Relaxed structures from a DFT study of a Se vacancy near the interface of amorphous HfO2 on monolayer WSe2

They can include metastable forms and reference structures, such as a clean host or a free molecule. Learned potentials proposed many of the starting structures, and made any amorphous part.

A periodic cell (H8Hf50O104Se31W16, charge +2), relaxed in r2SCAN+rVV10:
209
Lattice="13.1978 0 0 0 11.4296 0 0 0 20.1295" pbc="T T T"
Se 11.973 0.64 1.548
Se 8.648 0.656 1.511
Se 6.951 3.514 1.501
Se 10.337 3.521 1.508
Se 8.617 6.413 1.501
Se 2.023 0.667 1.59
Se 5.297 0.685 1.579
Se 0.439 3.599 1.6
Se 3.601 3.583 1.608
Se 5.171 6.372 1.578
Se 12.053 6.362 1.596
Se 0.447 9.147 1.593
Se 3.589 9.188 1.616
Se 6.969 9.238 1.554
Se 10.333 9.237 1.551
W 11.94 2.541 3.208
W 5.313 2.621 3.221
W 8.669 2.59 3.152
W 6.965 5.41 3.157
W 10.261 5.442 3.16
W 5.284 8.292 3.206
W 8.659 8.298 3.189
W 11.965 8.256 3.238
W 6.994 11.152 3.196
W 10.285 11.158 3.205
W 2.019 2.571 3.274
W 0.54 5.516 3.266
W 3.528 5.467 3.298
W 2.011 8.146 3.312
W 0.402 11.127 3.253
W 3.666 11.135 3.253
Se 7.016 3.539 4.825
Se 10.283 3.541 4.842
Se 5.307 6.357 4.83
Se 8.615 6.375 4.823
Se 2.028 0.654 4.938
Se 5.358 0.694 4.883
Se 8.639 0.697 4.852
Se 11.931 0.664 4.899
Se 3.674 3.549 4.928
Se 0.361 3.563 4.896
Se 11.938 6.341 4.878
Se 0.405 9.213 4.934
Se 3.661 9.219 4.913
Se 6.983 9.239 4.855
Se 10.292 9.242 4.878
Se 2.008 6.38 5.079
H 5.735 6.768 7.083
O 5.499 3.45 7.279
H 8.514 6.953 7.399
H 2.671 5.393 7.517
H 0.363 0.285 7.582
O 3.468 5.925 7.661
O 0.112 10.782 7.696
O 0.947 2.096 7.761
O 11.01 2.515 7.843
O 6.036 6.385 7.916
O 3.235 9.284 7.92
O 8.405 7.695 8.006
O 4.05 0.983 8.242
Hf 5.989 1.744 8.155
O 13.159 5.064 8.41
O 8.002 1.355 8.465
O 1.079 7.739 8.498
Hf 12.712 3.197 8.643
Hf 4.996 4.716 8.754
O 11.91 8.637 8.879
O 10.691 6.375 9.012
Hf 3.062 7.579 8.955
O 6.049 11.169 8.983
Hf 2.409 1.868 9.064
O 3.218 3.743 9.233
Hf 0.54 9.647 9.223
Hf 4.112 10.46 9.248
Hf 10.004 8.243 9.34
Hf 9.941 2.018 9.377
Hf 12.764 6.697 9.513
Hf 6.847 7.496 9.521
O 5.113 8.549 9.465
O 8.81 3.765 9.626
O 2.091 11.322 9.645
O 5.818 2.902 9.752
O 9.9 11.221 9.762
O 8.129 9.193 9.868
Hf 7.845 11.226 9.911
O 6.464 5.484 10.174
O 4.009 6.071 10.203
O 0.866 2.942 10.253
O 11.381 3.718 10.338
O 11.72 1.388 10.351
O 2.376 8.998 10.395
Hf 9.966 5.201 10.618
O 1.516 6.237 10.619
O 8.835 7.027 10.765
O 13.114 10.714 10.948
Hf 7.335 3.348 11.048
Hf 2.309 4.447 11.001
O 8.41 1.469 11.104
O 3.069 1.781 11.127
O 13.155 8.172 11.077
O 10.504 8.995 11.228
O 11.638 6.154 11.358
O 4.26 10.746 11.364
Hf 11.184 11.127 11.431
O 6.438 7.814 11.639
O 7.094 10.502 11.709
Hf 1.807 11.28 11.745
Hf 12.637 2.719 11.859
Hf 5.201 6.077 11.88
Hf 1.758 7.838 12.003
O 8.899 4.346 12.139
Hf 8.465 8.749 12.117
O 6.335 1.942 12.325
O 0.885 4.263 12.435
O 3.757 4.657 12.37
O 3.817 7.818 12.421
Hf 4.447 1.288 12.459
O 6.366 4.488 12.524
Hf 11.737 7.715 12.629
Hf 5.276 9.367 12.578
O 0.791 1.347 12.712
O 11.298 1.275 12.809
O 9.392 10.689 12.91
O 1.479 9.654 12.994
Hf 7.676 0.537 13.154
O 2.995 0.242 13.406
O 11.815 3.761 13.417
O 0.494 7.2 13.505
O 9.797 8.101 13.55
O 11.94 9.653 13.515
O 5.623 11.308 13.604
O 7.141 8.954 13.743
O 8.574 2.273 13.835
Hf 7.87 4.257 13.944
O 3.763 2.536 13.991
O 5.202 6.326 14.036
O 8.025 6.259 14.105
Hf 0.097 5.131 14.207
O 11.505 6.268 14.163
Hf 10.552 2.43 14.297
Hf 1.947 1.653 14.486
Hf 4.285 4.425 14.456
O 2.63 5.627 14.592
O 4.733 9.029 14.603
Hf 0.472 9.644 14.786
Hf 10.303 10.034 14.814
O 0.738 3.225 14.912
O 6.249 3.927 15.092
Hf 6.623 7.529 15.08
O 7.691 11.343 15.133
O 9.626 4.287 15.177
Hf 9.802 6.51 15.19
O 10.196 0.663 15.34
Hf 3.411 7.344 15.252
O 1.327 11.341 15.415
Hf 5.624 10.737 15.543
O 1.851 8.566 15.763
O 12.065 10.371 15.893
O 10.245 8.346 15.987
O 11.521 2.592 16.137
O 13.104 5.23 16.265
O 7.947 6.873 16.443
O 5.128 7.095 16.369
O 2.332 2.11 16.514
O 6.06 1.147 16.635
O 4.224 4.05 16.565
O 6.625 9.316 16.578
O 4.02 11.057 16.825
Hf 8.358 0.747 16.93
O 8.144 2.834 16.903
Hf 0.227 3.241 16.948
Hf 11.432 0.526 17.144
Hf 6.202 3.376 17.06
O 2.871 6.641 17.072
O 10.175 5.84 17.164
O 12.703 7.942 17.22
O 9.707 10.55 17.153
Hf 10.092 3.706 17.297
Hf 1.966 0.16 17.425
O 0.114 1.173 17.606
Hf 1.569 7.994 17.884
Hf 10.816 8.787 17.904
O 9.997 1.645 18.012
O 6.452 5.126 18.039
Hf 3.215 3.138 18.111
Hf 12.35 6.073 18.139
Hf 4.697 6.47 18.192
O 11.869 4.035 18.263
Hf 8.161 6.403 18.31
O 1.395 9.96 18.346
Hf 5.092 0.504 18.406
O 1.405 3.735 18.447
O 7.333 0.003 18.505
Hf 7.035 9.387 18.522
O 8.822 8.357 18.645
O 5.231 2.581 18.675
O 11.814 10.456 18.677
O 3.127 1.129 18.812
H 12.78 10.322 18.801
O 6.409 7.465 18.912
O 3.575 8.069 18.938
O 8.968 4.531 18.968
O 0.838 6.574 19.05
O 3.585 5.007 19.17
O 11.12 7.264 19.179
H 4.07 8.9 19.153
O 5.258 10.11 19.217
H 2.666 5.334 19.283
H 8.347 3.927 19.397

A periodic cell (H8Hf50O104Se31W16, charge -4), relaxed in r2SCAN+rVV10:
209
Lattice="13.1978 0 0 0 11.4296 0 0 0 20.1295" pbc="T T T"
Se 13.012 6.762 1.354
Se 5.127 0.795 1.499
Se 8.524 0.789 1.522
Se 6.805 3.618 1.507
Se 5.012 6.457 1.53
Se 8.545 6.503 1.479
Se 6.841 9.361 1.524
Se 11.79 0.848 1.607
Se 10.224 3.761 1.633
Se 3.314 9.239 1.633
Se 10.196 9.297 1.563
Se 1.845 0.825 1.662
Se 3.415 3.7 1.685
Se 0.184 9.529 1.673
Se 0.245 3.71 1.778
W 6.813 5.547 3.138
W 1.593 7.95 3.146
W 5.167 2.674 3.222
W 8.487 2.702 3.177
W 11.789 8.178 3.193
W 5.162 8.363 3.151
W 8.464 8.375 3.181
W 3.542 11.267 3.232
W 6.813 11.296 3.162
W 10.147 11.279 3.224
W 11.749 2.684 3.333
W 10.159 5.678 3.305
W 0.185 11.401 3.349
W 1.883 2.668 3.379
W 3.468 5.605 3.356
W 0.188 5.62 3.481
Se 3.37 9.227 4.739
Se 8.453 0.791 4.842
Se 6.855 3.659 4.794
Se 5.217 6.517 4.84
Se 0.197 9.287 4.824
Se 6.796 9.366 4.812
Se 5.226 0.781 4.919
Se 10.06 3.697 4.903
Se 8.416 6.498 4.852
Se 10.112 9.327 4.86
Se 1.936 0.725 4.987
Se 11.686 0.783 5
Se 3.565 3.639 4.959
Se 0.183 3.582 5.067
Se 1.853 6.43 5.126
Se 11.725 6.502 5.102
H 3.101 5.855 6.949
H 5.976 6.579 7.016
H 8.509 7.155 7.229
O 5.5 3.408 7.292
H 0.459 0.299 7.463
O 3.624 6.05 7.748
O 0.197 10.837 7.745
O 1.045 2.023 7.777
O 11.017 2.52 7.8
O 6.246 6.264 7.902
Hf 6.041 1.673 8.015
O 8.461 7.736 8.008
O 2.897 9.355 8.218
O 4.115 0.925 8.31
O 8.041 1.331 8.467
Hf 12.772 3.112 8.545
O 13.171 4.999 8.541
O 1.118 7.638 8.558
Hf 5.085 4.672 8.732
O 12.009 8.618 8.923
O 10.748 6.364 9.046
O 6.112 11.103 8.952
Hf 2.482 1.854 9.089
Hf 3.067 7.481 9.101
Hf 0.744 9.621 9.103
O 3.271 3.754 9.168
Hf 9.992 2.009 9.32
Hf 10.085 8.231 9.301
O 5.101 8.497 9.348
Hf 4.159 10.444 9.302
Hf 6.911 7.452 9.479
O 8.832 3.723 9.62
Hf 12.81 6.662 9.559
O 5.915 2.852 9.694
O 9.932 11.206 9.689
O 2.184 11.363 9.818
O 8.193 9.179 9.895
Hf 7.869 11.211 9.898
O 11.888 1.299 10.142
O 0.926 2.906 10.202
O 6.567 5.455 10.213
O 4.155 6.037 10.236
O 11.35 3.591 10.319
Hf 9.99 5.149 10.611
O 1.71 6.203 10.612
O 2.344 9.002 10.637
O 8.875 7.002 10.735
O 13.128 10.532 10.918
Hf 7.357 3.282 11.03
Hf 2.446 4.334 10.991
O 8.427 1.421 11.105
O 3.252 2.073 11.14
O 0.007 7.99 11.192
O 10.572 8.97 11.22
Hf 11.248 11.104 11.261
O 11.655 6.025 11.397
O 4.367 10.721 11.376
O 6.472 7.818 11.608
Hf 12.716 2.617 11.741
O 7.117 10.47 11.72
Hf 1.766 10.933 11.845
Hf 5.314 6.044 11.918
O 8.913 4.329 12.139
Hf 1.815 7.696 12.14
Hf 8.526 8.728 12.086
O 6.342 1.873 12.335
Hf 4.441 1.241 12.447
O 0.96 4.165 12.37
O 3.84 4.65 12.386
O 6.393 4.404 12.539
O 3.904 7.779 12.516
O 0.803 1.183 12.624
O 11.272 1.261 12.578
Hf 11.793 7.619 12.652
Hf 5.375 9.34 12.654
O 9.413 10.618 12.909
Hf 7.69 0.484 13.174
O 1.428 9.432 13.162
O 11.827 3.683 13.27
O 2.999 0.118 13.369
O 9.835 8.015 13.509
O 0.517 6.997 13.554
O 12.019 9.431 13.75
O 5.651 11.255 13.666
O 8.636 2.209 13.803
O 7.258 8.895 13.754
O 3.735 2.439 13.999
Hf 7.9 4.19 13.961
Hf 0.086 4.984 14.093
O 11.508 6.148 14.13
O 5.333 6.284 14.093
Hf 10.618 2.361 14.193
O 8.033 6.192 14.17
Hf 4.338 4.322 14.435
Hf 1.9 1.485 14.461
O 2.761 5.574 14.56
O 4.922 8.975 14.67
O 0.663 3.022 14.778
Hf 10.322 9.941 14.793
O 10.622 0.529 15.064
O 6.286 3.836 15.106
O 9.648 4.204 15.115
Hf 0.416 9.304 15.139
O 7.698 0.035 15.175
Hf 9.84 6.457 15.165
Hf 3.614 7.267 15.232
Hf 6.743 7.522 15.199
O 1.212 11.228 15.436
Hf 5.656 10.737 15.642
O 2.271 8.652 15.715
O 10.132 8.298 16.009
O 11.511 2.582 16.069
O 0.062 5.081 16.094
O 11.975 10.101 16.206
O 2.281 2.077 16.461
O 4.235 3.961 16.53
O 5.269 7.069 16.456
O 8.024 6.73 16.575
O 0.005 7.786 16.562
O 6.703 9.366 16.686
O 6.063 1.154 16.751
O 4.014 11.101 16.814
O 8.125 2.888 16.924
Hf 0.252 3.149 16.877
O 10.486 5.76 16.928
O 9.578 10.658 16.93
Hf 11.426 0.531 17.043
O 3.015 6.534 17.017
Hf 8.251 0.793 17.069
Hf 6.189 3.392 17.126
Hf 10.137 3.734 17.225
Hf 1.945 0.117 17.402
O 0.077 1.131 17.579
Hf 12.471 6.093 17.781
Hf 1.751 7.954 17.761
O 9.982 1.645 17.902
Hf 10.575 8.965 17.907
Hf 3.183 3.122 18.102
O 11.948 4.054 18.128
O 6.404 5.124 18.135
O 1.381 9.889 18.183
Hf 4.688 6.443 18.281
O 1.378 3.71 18.372
Hf 5.031 0.548 18.532
Hf 8.026 6.418 18.514
O 7.3 0.041 18.649
O 5.181 2.622 18.698
O 11.41 7.478 18.75
O 8.775 8.394 18.672
Hf 6.953 9.442 18.736
O 3.07 1.135 18.788
O 0.908 6.529 18.77
O 11.432 10.651 18.767
O 9.11 4.663 18.884
O 3.589 8.057 18.898
O 6.366 7.497 18.979
O 3.531 4.967 19.127
O 5.135 10.101 19.147
H 2.621 5.294 19.291
H 4.008 8.875 19.263
H 12.15 10.612 19.415
H 9.248 4.257 19.764

A periodic cell (H8Hf50O104Se31W16, charge -4), relaxed in r2SCAN+rVV10:
209
Lattice="13.1978 0 0 0 11.4296 0 0 0 20.1295" pbc="T T T"
O 11.629 6.401 0.007
Se 8.54 6.303 1.425
Se 8.625 0.548 1.497
Se 5.253 0.588 1.526
Se 0.312 3.419 1.486
Se 3.582 3.385 1.54
Se 6.928 3.404 1.485
Se 10.277 3.409 1.474
Se 2.006 6.318 1.53
Se 5.222 6.286 1.494
Se 6.958 9.178 1.51
Se 1.931 0.518 1.583
Se 11.906 0.518 1.561
Se 10.312 9.07 1.599
Se 3.579 9.187 1.569
Se 0.234 8.972 1.718
W 11.804 6.846 1.812
W 8.608 2.464 3.142
W 0.364 5.33 3.108
W 6.914 5.339 3.117
W 10.148 5.32 3.095
W 5.271 8.226 3.145
W 1.942 2.454 3.209
W 5.276 2.489 3.178
W 11.879 2.46 3.179
W 3.614 5.309 3.183
W 8.555 8.181 3.181
W 10.227 11.044 3.219
W 3.634 11.063 3.24
W 6.945 11.086 3.17
W 2.052 8.172 3.285
W 0.322 11.006 3.277
Se 11.86 6.649 4.384
Se 3.599 3.411 4.846
Se 6.975 3.44 4.779
Se 10.241 3.462 4.833
Se 5.285 6.298 4.785
Se 8.566 6.279 4.803
Se 6.92 9.161 4.813
Se 1.973 0.572 4.911
Se 5.324 0.617 4.881
Se 8.584 0.596 4.854
Se 11.866 0.561 4.877
Se 0.275 3.473 4.852
Se 1.95 6.245 4.859
Se 10.14 9.145 4.887
Se 3.698 9.154 4.898
Se 0.434 9.126 4.952
H 5.978 6.524 6.999
H 2.952 5.883 7.064
O 5.414 3.507 7.296
H 8.391 7.165 7.274
H 0.376 0.402 7.479
O 1.021 2.222 7.792
O 3.547 6.142 7.783
O 0.092 10.957 7.781
O 11.024 2.513 7.886
O 6.229 6.256 7.901
Hf 6.018 1.782 8.04
O 8.314 7.804 7.998
O 2.795 9.473 8.207
O 4.049 1.07 8.262
O 8.021 1.388 8.459
O 13.083 5.097 8.582
O 1.049 7.694 8.617
Hf 12.721 3.211 8.655
Hf 5.025 4.744 8.783
O 11.921 8.701 8.933
O 10.629 6.468 8.971
O 6.041 11.264 8.957
Hf 2.453 2.008 9.1
Hf 0.696 9.708 9.102
Hf 3.031 7.627 9.168
O 5.078 8.74 9.214
O 3.211 3.928 9.329
Hf 9.951 8.341 9.261
Hf 4.09 10.589 9.262
Hf 9.959 2.025 9.404
Hf 12.664 6.791 9.537
Hf 6.722 7.535 9.47
O 8.776 3.743 9.613
O 2.119 0.061 9.743
O 5.846 2.882 9.706
O 9.882 11.237 9.774
O 8.064 9.255 9.853
Hf 7.818 11.291 9.899
O 4.497 6.449 10.081
O 0.839 2.944 10.287
O 6.577 5.353 10.287
O 11.765 1.353 10.353
O 11.282 3.68 10.37
Hf 9.871 5.247 10.531
O 2.283 9.074 10.645
O 1.968 6.295 10.686
O 8.774 7.088 10.709
O 13.128 10.587 10.926
O 8.38 1.496 11.119
Hf 7.291 3.382 11.05
O 3.154 2.103 11.169
Hf 2.29 4.371 11.165
O 13.162 7.924 11.226
O 10.455 9.017 11.175
O 11.48 6.141 11.373
O 4.254 10.837 11.357
Hf 11.226 11.084 11.428
O 6.409 7.915 11.563
O 7.031 10.557 11.705
Hf 12.579 2.709 11.849
Hf 1.799 11.106 11.761
Hf 5.305 6.112 11.921
O 8.871 4.413 12.108
Hf 8.401 8.814 12.052
O 6.305 1.96 12.327
Hf 1.709 7.717 12.27
O 0.7 4.371 12.372
O 3.828 4.759 12.381
O 3.876 7.864 12.449
Hf 4.408 1.347 12.476
Hf 11.573 7.73 12.62
Hf 5.255 9.39 12.643
O 0.768 1.323 12.656
O 6.366 4.454 12.691
O 11.257 1.261 12.789
O 9.316 10.73 12.848
Hf 7.641 0.566 13.144
O 1.523 9.609 13.089
O 2.971 0.244 13.376
O 11.807 9.86 13.397
O 11.781 3.713 13.457
O 9.73 8.21 13.521
O 7.123 8.942 13.718
O 5.607 11.342 13.672
O 8.591 2.292 13.838
O 0.047 7.636 13.763
O 1.999 6.283 13.868
O 3.669 2.569 13.975
Hf 7.998 4.3 13.96
O 5.368 6.406 13.994
O 11.364 6.188 14.128
Hf 0.064 5.239 14.231
O 8.164 6.279 14.189
Hf 10.572 2.378 14.311
Hf 1.893 1.635 14.434
Hf 4.652 4.329 14.416
O 4.785 9.001 14.666
Hf 10.221 10.026 14.71
O 0.795 3.325 14.837
Hf 0.373 9.524 14.76
Hf 3.495 7.032 15.064
O 7.75 11.31 15.118
Hf 6.706 7.532 15.164
O 10.241 0.593 15.321
O 6.504 4.091 15.274
O 9.668 4.241 15.324
Hf 9.846 6.435 15.381
O 1.258 11.31 15.365
Hf 5.657 10.656 15.582
O 1.622 8.444 15.826
O 11.972 10.174 15.95
O 10.156 8.346 15.957
O 11.568 2.505 16.116
O 13.064 5.212 16.274
O 5.247 6.997 16.381
O 2.247 2.061 16.466
O 4.345 3.732 16.48
O 7.986 6.732 16.555
O 6.768 9.29 16.629
O 6.112 1.058 16.685
O 4.035 11.012 16.793
O 8.177 2.721 16.933
Hf 0.277 3.172 16.871
O 2.928 6.554 16.939
Hf 8.333 0.681 16.965
Hf 11.467 0.47 17.115
Hf 6.256 3.322 17.169
O 9.659 10.515 17.196
Hf 1.965 0.068 17.342
Hf 10.123 3.601 17.366
O 10.275 5.852 17.376
O 0.118 1.111 17.578
O 12.428 7.831 17.669
Hf 1.629 7.932 17.812
Hf 10.699 8.858 17.836
O 10.04 1.571 17.998
Hf 3.241 3.044 18.066
O 11.916 3.866 18.249
O 6.409 5.061 18.152
Hf 4.708 6.456 18.171
O 1.429 3.699 18.349
Hf 12.422 5.875 18.34
O 1.389 9.895 18.272
Hf 5.097 0.438 18.451
Hf 8.119 6.287 18.452
Hf 7.107 9.354 18.646
O 7.35 11.399 18.575
O 3.124 1.058 18.729
O 5.241 2.5 18.72
O 8.969 8.205 18.716
O 11.751 10.453 18.677
O 3.541 8.051 18.819
O 8.945 4.396 18.948
O 1.026 6.374 18.86
O 6.444 7.445 18.892
H 12.688 10.288 18.904
O 3.596 4.933 19.016
H 2.671 5.264 19.115
H 4.026 8.873 19.092
O 5.272 9.987 19.09
H 8.486 3.821 19.58

A periodic cell (H8Hf50O104Se31W16, charge -3, net moment 1 μB), relaxed in r2SCAN+rVV10:
209
Lattice="13.1978 0 0 0 11.4296 0 0 0 20.1295" pbc="T T T"
Se 8.636 6.419 1.429
Se 8.647 0.644 1.529
Se 5.254 0.718 1.472
Se 6.94 3.539 1.48
Se 10.341 3.52 1.501
Se 10.381 9.236 1.534
Se 6.999 9.298 1.543
Se 2.009 0.645 1.65
Se 11.991 0.662 1.569
Se 0.449 3.545 1.559
Se 3.554 3.517 1.573
Se 12.115 6.346 1.6
Se 5.087 6.401 1.569
Se 0.499 9.153 1.636
Se 3.591 9.256 1.634
W 8.646 2.593 3.13
W 10.283 5.441 3.142
W 6.959 5.483 3.102
W 8.701 8.283 3.145
W 5.303 2.563 3.195
W 11.944 2.579 3.22
W 3.369 5.405 3.222
W 11.986 8.275 3.24
W 5.292 8.366 3.197
W 10.333 11.127 3.202
W 6.875 11.254 3.185
W 1.993 2.553 3.298
W 0.559 5.366 3.29
W 0.372 11.118 3.295
W 3.73 11.193 3.285
W 2.096 8.273 3.401
Se 8.627 0.695 4.819
Se 7.007 3.584 4.758
Se 10.25 3.558 4.816
Se 5.263 6.375 4.751
Se 8.611 6.387 4.789
Se 7.024 9.278 4.806
Se 11.907 0.687 4.913
Se 3.673 3.556 4.886
Se 11.933 6.335 4.86
Se 10.297 9.225 4.868
Se 2.033 0.648 4.958
Se 5.381 0.769 4.989
Se 0.33 3.529 4.951
Se 0.379 9.227 4.967
Se 3.753 9.291 4.971
Se 1.986 6.411 5.059
H 3.072 5.941 6.941
H 5.942 6.619 6.992
O 5.487 3.454 7.272
H 8.511 7.131 7.266
H 0.409 0.352 7.505
O 0.99 2.072 7.781
O 10.979 2.556 7.811
O 3.582 6.111 7.757
O 0.156 10.877 7.757
O 6.204 6.316 7.883
Hf 5.999 1.711 8.018
O 8.443 7.753 8.008
O 2.844 9.386 8.233
O 4.067 0.963 8.303
O 7.998 1.366 8.465
Hf 12.721 3.134 8.604
O 13.124 5.022 8.562
O 1.07 7.671 8.569
Hf 5.044 4.714 8.714
O 11.971 8.652 8.941
O 6.065 11.135 8.949
Hf 2.439 1.894 9.091
O 10.718 6.394 9.064
Hf 3.016 7.511 9.138
Hf 0.696 9.658 9.122
O 3.226 3.789 9.151
Hf 9.945 2.044 9.331
Hf 10.049 8.258 9.325
Hf 4.11 10.485 9.304
O 5.043 8.523 9.37
Hf 6.869 7.49 9.474
O 8.793 3.763 9.622
Hf 12.775 6.69 9.585
O 5.866 2.904 9.689
O 9.891 11.246 9.698
O 2.139 11.405 9.828
O 8.152 9.211 9.885
Hf 7.825 11.243 9.893
O 11.851 1.343 10.15
O 0.894 2.935 10.229
O 6.517 5.511 10.191
O 4.09 6.024 10.245
O 11.311 3.628 10.347
Hf 9.951 5.184 10.631
O 1.663 6.249 10.623
O 8.836 7.037 10.749
O 2.276 9.045 10.657
O 13.083 10.572 10.938
Hf 7.314 3.32 11.023
Hf 2.416 4.374 10.993
O 8.379 1.456 11.104
O 3.219 2.12 11.14
O 13.149 8.02 11.225
O 10.526 9.005 11.239
Hf 11.202 11.148 11.274
O 11.606 6.059 11.431
O 4.313 10.765 11.374
O 6.43 7.849 11.607
O 7.074 10.506 11.71
Hf 12.684 2.666 11.772
Hf 5.264 6.077 11.912
Hf 1.722 10.97 11.859
O 8.888 4.336 12.149
Hf 8.479 8.766 12.089
Hf 1.755 7.738 12.165
O 6.3 1.923 12.344
O 0.919 4.229 12.381
O 3.798 4.675 12.405
Hf 4.398 1.288 12.455
O 6.376 4.461 12.518
O 3.86 7.807 12.476
O 11.226 1.312 12.585
Hf 5.316 9.375 12.63
O 0.758 1.226 12.655
Hf 11.729 7.656 12.686
O 9.373 10.658 12.909
Hf 7.648 0.52 13.166
O 1.396 9.474 13.191
O 11.806 3.72 13.314
O 2.958 0.16 13.379
O 9.768 8.058 13.536
O 0.461 7.07 13.611
O 7.195 8.943 13.742
O 5.607 11.289 13.653
O 8.599 2.239 13.826
O 11.971 9.469 13.772
O 3.685 2.472 14.013
Hf 7.858 4.214 13.956
Hf 0.053 5.038 14.126
O 5.256 6.304 14.093
Hf 10.579 2.397 14.208
O 7.99 6.216 14.151
O 11.452 6.191 14.174
Hf 4.264 4.36 14.449
Hf 1.859 1.513 14.483
O 2.674 5.615 14.58
O 4.849 8.997 14.649
O 0.663 3.095 14.817
Hf 10.266 9.973 14.802
O 10.596 0.56 15.068
O 6.223 3.856 15.075
Hf 6.658 7.552 15.141
O 7.671 0.036 15.156
O 9.615 4.256 15.151
Hf 9.768 6.478 15.202
Hf 0.369 9.322 15.162
Hf 3.535 7.296 15.275
O 1.171 11.248 15.457
Hf 5.605 10.755 15.62
O 2.208 8.68 15.782
O 10.174 8.307 16.012
O 11.476 2.611 16.089
O 13.154 5.138 16.132
O 11.95 10.139 16.23
O 2.253 2.092 16.486
O 4.192 3.997 16.543
O 7.954 6.851 16.503
O 5.21 7.117 16.454
O 6.026 1.151 16.726
O 13.146 7.827 16.656
O 6.659 9.395 16.662
O 3.975 11.104 16.82
O 8.083 2.878 16.884
Hf 0.218 3.198 16.896
O 9.553 10.666 16.92
Hf 11.397 0.576 17.041
Hf 8.214 0.794 17.044
Hf 6.153 3.401 17.091
O 10.226 5.825 17.112
O 2.962 6.553 17.066
Hf 10.08 3.735 17.259
Hf 1.915 0.135 17.419
O 0.045 1.175 17.599
Hf 1.715 7.975 17.843
O 9.933 1.661 17.912
Hf 12.417 6.14 17.857
Hf 10.62 8.999 17.885
Hf 3.162 3.137 18.117
O 11.891 4.102 18.145
O 6.427 5.14 18.066
Hf 4.705 6.456 18.276
O 1.38 9.918 18.255
O 1.366 3.781 18.365
Hf 8.111 6.425 18.404
Hf 5.018 0.541 18.514
O 7.276 0.048 18.633
O 8.8 8.423 18.64
O 5.174 2.622 18.678
Hf 6.963 9.431 18.685
O 3.058 1.148 18.798
O 11.368 7.518 18.826
O 11.403 10.706 18.771
O 8.976 4.564 18.911
O 0.817 6.591 18.889
O 6.418 7.48 18.943
O 3.597 8.06 18.938
O 5.142 10.087 19.141
O 3.558 4.979 19.153
H 4.062 8.901 19.203
H 2.656 5.307 19.342
H 12.129 10.732 19.408
H 8.516 3.996 19.549
